Relaxed structures from a DFT study of these cases:
- the reaction MoO2Cl2 → MoO2Cl* + Cl* at a full inhibitor layer of pyridine (bound by pyridine → C5H4N* + ½ H2; 4.5 per nm²), less one molecule per cell, on bare TiN(100)
- MoO2Cl2 adsorbed on a full inhibitor layer of pyridine (bound by pyridine → C5H4N* + ½ H2; 4.5 per nm²), less one molecule per cell, on bare TiN(100)
- the reaction [C5H4N]* + MoO2Cl2 → Cl* + [C5H4N]MoO2Cl* at a full inhibitor layer of pyridine (bound by pyridine → C5H4N* + ½ H2; 4.5 per nm²), less one molecule per cell, on bare TiN(100)
- the reaction [C5H4N]* + MoO2Cl2 → Cl* + [C5H4N]MoO2Cl* at a full inhibitor layer of pyridine (bound by pyridine → C5H4N* + ½ H2; 4.5 per nm²) on bare TiN(100)
- MoO2Cl2 adsorbed on a full inhibitor layer of pyridine (bound by pyridine → C5H4N* + ½ H2; 4.5 per nm²) on bare TiN(100)
- the reaction MoO2Cl2 → MoO2Cl* + Cl* at a full inhibitor layer of pyridine (bound by pyridine → C5H4N* + ½ H2; 4.5 per nm²) on bare TiN(100)

They can include metastable forms and reference structures, such as a clean host or a free molecule. Learned potentials proposed many of the starting structures, and made any amorphous part.

A slab (C35Cl2H28MoN87O2Ti80), relaxed in r2SCAN+rVV10 with the first 80 atoms held:
235
Lattice="13.3585 0 0 0 13.3585 0 0 0 27.5" pbc="T T F"
N 0 0 6
N 6.679 0 6
Ti 4.676 0.668 6
Ti 11.355 0.668 6
N 2.672 1.336 6
N 9.351 1.336 6
Ti 0.668 2.004 6
Ti 7.347 2.004 6
N 5.343 2.672 6
N 12.023 2.672 6
Ti 3.34 3.34 6
Ti 10.019 3.34 6
N 1.336 4.008 6
N 8.015 4.008 6
Ti 6.011 4.676 6
Ti 12.691 4.676 6
N 4.008 5.343 6
N 10.687 5.343 6
Ti 2.004 6.011 6
Ti 8.683 6.011 6
N 0 6.679 6
N 6.679 6.679 6
Ti 4.676 7.347 6
Ti 11.355 7.347 6
N 2.672 8.015 6
N 9.351 8.015 6
Ti 0.668 8.683 6
Ti 7.347 8.683 6
N 5.343 9.351 6
N 12.023 9.351 6
Ti 3.34 10.019 6
Ti 10.019 10.019 6
N 1.336 10.687 6
N 8.015 10.687 6
Ti 6.011 11.355 6
Ti 12.691 11.355 6
N 4.008 12.023 6
N 10.687 12.023 6
Ti 2.004 12.691 6
Ti 8.683 12.691 6
Ti 0 0 8.112
Ti 6.679 0 8.112
N 4.676 0.668 8.112
N 11.355 0.668 8.112
Ti 2.672 1.336 8.112
Ti 9.351 1.336 8.112
N 0.668 2.004 8.112
N 7.347 2.004 8.112
Ti 5.343 2.672 8.112
Ti 12.023 2.672 8.112
N 3.34 3.34 8.112
N 10.019 3.34 8.112
Ti 1.336 4.008 8.112
Ti 8.015 4.008 8.112
N 6.011 4.676 8.112
N 12.691 4.676 8.112
Ti 4.008 5.343 8.112
Ti 10.687 5.343 8.112
N 2.004 6.011 8.112
N 8.683 6.011 8.112
Ti 0 6.679 8.112
Ti 6.679 6.679 8.112
N 4.676 7.347 8.112
N 11.355 7.347 8.112
Ti 2.672 8.015 8.112
Ti 9.351 8.015 8.112
N 0.668 8.683 8.112
N 7.347 8.683 8.112
Ti 5.343 9.351 8.112
Ti 12.023 9.351 8.112
N 3.34 10.019 8.112
N 10.019 10.019 8.112
Ti 1.336 10.687 8.112
Ti 8.015 10.687 8.112
N 6.011 11.355 8.112
N 12.691 11.355 8.112
Ti 4.008 12.023 8.112
Ti 10.687 12.023 8.112
N 2.004 12.691 8.112
N 8.683 12.691 8.112
Ti 4.686 0.659 10.242
Ti 11.372 0.672 10.224
N 9.352 1.337 10.248
Ti 7.334 2.009 10.222
N 12.029 2.677 10.248
Ti 10.021 3.353 10.233
N 8.022 4.021 10.244
Ti 6.025 4.667 10.233
Ti 12.716 4.665 10.223
N 10.686 5.35 10.242
Ti 1.979 5.997 10.227
Ti 8.652 6.047 10.218
N 6.667 6.682 10.249
N 13.357 6.676 10.234
Ti 11.36 7.346 10.224
Ti 4.682 7.373 10.236
N 2.674 8.001 10.249
Ti 0.688 8.662 10.209
N 12.018 9.356 10.237
Ti 3.363 10.01 10.23
Ti 9.983 10.044 10.228
N 1.343 10.685 10.232
Ti 12.681 11.371 10.217
N 10.682 12.034 10.246
Ti 2.005 12.71 10.234
Ti 8.673 12.675 10.246
N 2.678 1.323 10.271
Ti 0.669 1.987 10.257
N 5.338 2.668 10.252
Ti 3.327 3.295 10.25
N 1.34 3.988 10.256
N 4.004 5.334 10.258
N 9.342 8.033 10.25
Ti 7.311 8.7 10.274
N 5.336 9.355 10.273
N 8.005 10.684 10.272
Ti 6.019 11.339 10.258
N 4.014 12.02 10.259
N 0 13.357 10.251
N 6.683 13.354 10.262
Ti 9.365 1.361 12.238
N 7.4 2.057 12.236
Ti 4.004 5.312 12.236
Ti 10.692 5.352 12.228
N 0.654 8.695 12.241
Ti 12.027 9.358 12.215
N 4.698 0.663 12.266
N 11.341 0.717 12.276
N 0.69 1.947 12.322
N 5.982 4.651 12.297
N 12.677 4.715 12.268
N 2.011 5.952 12.276
N 8.721 6.056 12.251
N 7.276 8.662 12.319
N 3.312 10.014 12.267
N 10.057 10.05 12.271
Ti 1.339 10.677 12.301
N 12.697 11.321 12.261
N 1.979 12.657 12.289
Ti 6.725 0.033 12.433
Ti 5.339 2.661 12.373
Ti 12.011 2.693 12.417
N 3.341 3.318 12.447
N 10.025 3.361 12.417
Ti 1.337 3.98 12.38
Ti 8.028 4.045 12.354
Ti 6.644 6.694 12.412
Ti 13.337 6.695 12.401
N 4.65 7.324 12.41
N 11.353 7.356 12.408
Ti 2.647 7.949 12.357
Ti 9.383 8.012 12.351
N 6.013 11.36 12.429
Ti 4.039 12.037 12.355
Ti 10.675 12.032 12.424
N 8.69 12.705 12.424
Ti 13.332 13.347 12.38
Ti 2.682 1.254 12.513
Ti 7.989 10.659 12.461
Ti 5.231 9.362 12.717
C 6.685 1.005 14.425
N 5.881 2.112 14.433
N 0.605 3.715 14.449
N 7.866 4.856 14.417
C 7.091 5.989 14.442
C 0.696 7.094 14.443
N 2.007 7.478 14.444
N 9.181 8.681 14.386
N 12.642 13.029 14.436
C 3.124 0.427 14.52
C 12.728 3.118 14.455
O 4.716 9.535 14.469
C 8.439 9.831 14.478
C 11.411 12.438 14.453
N 3.879 12.563 14.584
Cl 1.366 10.577 14.691
H 10.294 7.198 15.279
H 9.138 3.569 15.404
H 5.823 12.097 15.376
H 0.903 0.398 15.472
C 5.733 2.852 15.537
H 5.056 3.699 15.466
C 8.507 4.445 15.515
H 2.166 4.569 15.498
H 3.742 7.827 15.512
C 9.718 8.101 15.46
C 7.468 0.762 15.562
H 2.486 2.103 15.624
C 1.201 4.075 15.59
C 2.681 7.612 15.596
C 4.825 12.435 15.643
H 8.166 13.289 15.55
C 13.286 13.303 15.573
C 3.028 1.166 15.66
H 11.161 2.378 15.718
C 12.123 2.883 15.691
C 6.86 6.609 15.671
H 12.358 6.7 15.692
C 0.043 6.994 15.674
H 6.243 7.503 15.716
Mo 3.689 10.681 15.672
H 9.866 11.702 15.723
C 10.84 12.164 15.693
C 8.154 10.288 15.762
H 7.512 11.149 15.89
C 7.345 1.548 16.701
C 6.425 2.588 16.706
C 8.361 5.076 16.741
C 9.53 8.592 16.741
C 0.634 3.848 16.833
C 7.485 6.15 16.827
C 2.068 7.508 16.835
C 12.766 13.01 16.822
C 4.623 13.197 16.846
C 3.67 0.799 16.88
C 12.748 3.236 16.882
C 0.708 7.235 16.869
C 8.69 9.682 16.893
C 11.51 12.433 16.882
O 2.752 10.728 17.063
Cl 5.416 9.906 17.251
H 7.951 1.344 17.578
H 6.27 3.212 17.576
H 8.902 4.707 17.604
H 9.991 8.097 17.586
H 1.158 4.157 17.728
H 2.65 7.677 17.732
H 5.254 12.963 17.694
H 13.35 13.229 17.707
H 3.49 1.368 17.786
H 12.274 3.029 17.836
H 7.319 6.658 17.771
H 0.182 7.18 17.816
H 11.056 12.181 17.836
H 8.447 10.065 17.878
